Relaxed structures: P-3m1 TiSe2(0001) on P6422 TaSi2(0001)

7 cells of TiSe2(0001) on 4 of TaSi2(0001), with [1-540] along [11-20]; the film is strained by +1.6% and +1.6% in the plane and −0.7% along its normal. The learned potential PET-MAD placed the film on the substrate, for up to three pairs of terminations. DFT then relaxed up to 6 Å on each side of the interface, with the rest of the substrate held and the rest of the film rigid, and the same atoms of each slab alone.

The strained slab of P-3m1 TiSe2(0001) alone (28 Se and 14 Ti atoms), relaxed in r2SCAN+rVV10:
42
Lattice="9.5344 0 0 -4.7672 8.2571 0 0 0 22.4" pbc="T T F"
Se 4.932 0.851 6.699
Se 8.337 2.031 6.698
Se 2.207 3.21 6.699
Se 5.612 4.389 6.699
Se -0.516 5.569 6.699
Se 2.889 6.749 6.699
Se -3.24 7.928 6.699
Ti 9.014 0.087 8.195
Ti 2.888 1.27 8.196
Ti 6.298 2.446 8.198
Ti 0.17 3.627 8.201
Ti 3.579 4.805 8.198
Ti -2.556 5.99 8.198
Ti 0.845 7.163 8.196
Se 6.978 0.463 9.69
Se 0.849 1.643 9.689
Se 4.254 2.822 9.69
Se -1.876 4.002 9.69
Se 1.53 5.182 9.689
Se 4.935 6.361 9.69
Se -1.195 7.541 9.691
Se 4.933 0.861 12.666
Se 8.339 2.04 12.666
Se 2.209 3.22 12.666
Se 5.615 4.4 12.666
Se -0.515 5.579 12.666
Se 2.89 6.759 12.666
Se -3.239 7.938 12.666
Ti 9.017 0.061 14.166
Ti 2.888 1.241 14.166
Ti 6.293 2.42 14.166
Ti 0.164 3.6 14.166
Ti 3.569 4.779 14.166
Ti -2.56 5.959 14.166
Ti 0.845 7.138 14.166
Se 6.978 0.466 15.662
Se 0.848 1.646 15.662
Se 4.253 2.825 15.662
Se -1.876 4.005 15.662
Se 1.529 5.185 15.662
Se 4.934 6.364 15.662
Se -1.195 7.544 15.662
